Relaxed structures: Fm-3m Au(111) on P63/mmc GaSe(0001)

7 cells of Au(111) on 4 of GaSe(0001), with [3-1-2] along [11-20]; the film is strained by −2.3% and −2.3% in the plane and +3.1% along its normal. The learned potential PET-MAD placed the film on the substrate, for up to three pairs of terminations. DFT then relaxed up to 6 Å on each side of the interface, with the rest of the substrate held and the rest of the film rigid, and the same atoms of each slab alone.

The interface (Au35Ga24Se24), relaxed in r2SCAN+rVV10:
83
Lattice="7.515 0 0 -3.7575 6.5082 0 0 0 48" pbc="T T F"
Se -0.001 2.173 7.099
Se 3.756 2.173 7.099
Se -1.88 5.427 7.099
Se 1.878 5.427 7.099
Ga 1.877 1.087 8.262
Ga 5.634 1.087 8.262
Ga -0.002 4.341 8.262
Ga 3.755 4.341 8.262
Ga 1.88 1.084 10.703
Ga 5.637 1.084 10.703
Ga 0.001 4.339 10.703
Ga 3.759 4.339 10.703
Se 0 2.169 11.864
Se 3.758 2.169 11.864
Se -1.879 5.423 11.864
Se 1.879 5.423 11.864
Se 1.879 1.085 15.124
Se 5.636 1.085 15.124
Se 0 4.339 15.124
Se 3.757 4.339 15.124
Ga 0 2.169 16.283
Ga 3.758 2.169 16.283
Ga -1.879 5.423 16.283
Ga 1.879 5.423 16.283
Ga 0 2.169 18.716
Ga 3.758 2.169 18.716
Ga -1.879 5.423 18.716
Ga 1.879 5.423 18.716
Se 1.879 1.085 19.876
Se 5.636 1.085 19.876
Se 0 4.339 19.876
Se 3.757 4.339 19.876
Se 0 2.169 23.136
Se 3.758 2.169 23.136
Se -1.879 5.423 23.136
Se 1.879 5.423 23.136
Ga 1.879 1.085 24.295
Ga 5.636 1.084 24.295
Ga -0.001 4.339 24.294
Ga 3.757 4.339 24.292
Ga 1.883 1.086 26.73
Ga 5.641 1.081 26.731
Ga 0 4.336 26.73
Ga 3.76 4.337 26.724
Se 0.004 2.168 27.891
Se 3.767 2.172 27.893
Se -1.883 5.426 27.892
Se 1.882 5.413 27.892
Au 6.435 0.92 31.002
Au 1.605 1.851 31
Au 4.291 2.781 30.961
Au -0.543 3.711 31
Au 2.139 4.638 30.961
Au -2.69 5.573 30.96
Au -0.005 6.501 31.003
Au 2.123 0.275 33.469
Au 4.807 1.212 33.47
Au -0.022 2.138 33.481
Au 2.663 3.07 33.459
Au -2.171 3.997 33.457
Au 0.519 4.927 33.469
Au 3.201 5.855 33.458
Au 0.502 0.538 35.885
Au 3.186 1.467 35.885
Au 5.87 2.397 35.885
Au 1.039 3.327 35.885
Au 3.723 4.257 35.885
Au -1.108 5.186 35.885
Au 1.576 6.116 35.885
Au 6.413 0.846 38.339
Au 1.582 1.775 38.339
Au 4.266 2.705 38.339
Au -0.565 3.635 38.339
Au 2.119 4.564 38.339
Au -2.712 5.494 38.339
Au -0.028 6.424 38.339
Au 2.12 0.227 40.855
Au 4.804 1.157 40.855
Au -0.027 2.087 40.855
Au 2.656 3.017 40.855
Au -2.175 3.946 40.855
Au 0.509 4.876 40.855
Au 3.193 5.806 40.855

The strained slab of Fm-3m Au(111) alone (Au35), relaxed in r2SCAN+rVV10:
35
Lattice="7.515 0 0 -3.7575 6.5082 0 0 0 23.04" pbc="T T F"
Au 3.751 0.004 6.595
Au 6.435 0.934 6.595
Au 1.604 1.864 6.595
Au 4.288 2.793 6.595
Au -0.543 3.723 6.595
Au 2.141 4.653 6.595
Au -2.69 5.583 6.595
Au 2.135 0.309 9.089
Au 4.819 1.238 9.089
Au -0.012 2.168 9.089
Au 2.672 3.098 9.089
Au -2.159 4.027 9.089
Au 0.525 4.957 9.089
Au 3.209 5.887 9.089
Au 0.522 0.609 11.52
Au 3.206 1.539 11.52
Au 5.89 2.468 11.52
Au 1.059 3.398 11.52
Au 3.743 4.328 11.52
Au -1.088 5.258 11.52
Au 1.595 6.187 11.52
Au 6.433 0.917 13.974
Au 1.602 1.846 13.974
Au 4.286 2.776 13.974
Au -0.545 3.706 13.974
Au 2.139 4.636 13.974
Au -2.692 5.565 13.974
Au -0.008 6.495 13.974
Au 2.14 0.298 16.491
Au 4.823 1.228 16.491
Au -0.008 2.158 16.491
Au 2.676 3.088 16.491
Au -2.155 4.017 16.491
Au 0.529 4.947 16.491
Au 3.213 5.877 16.491
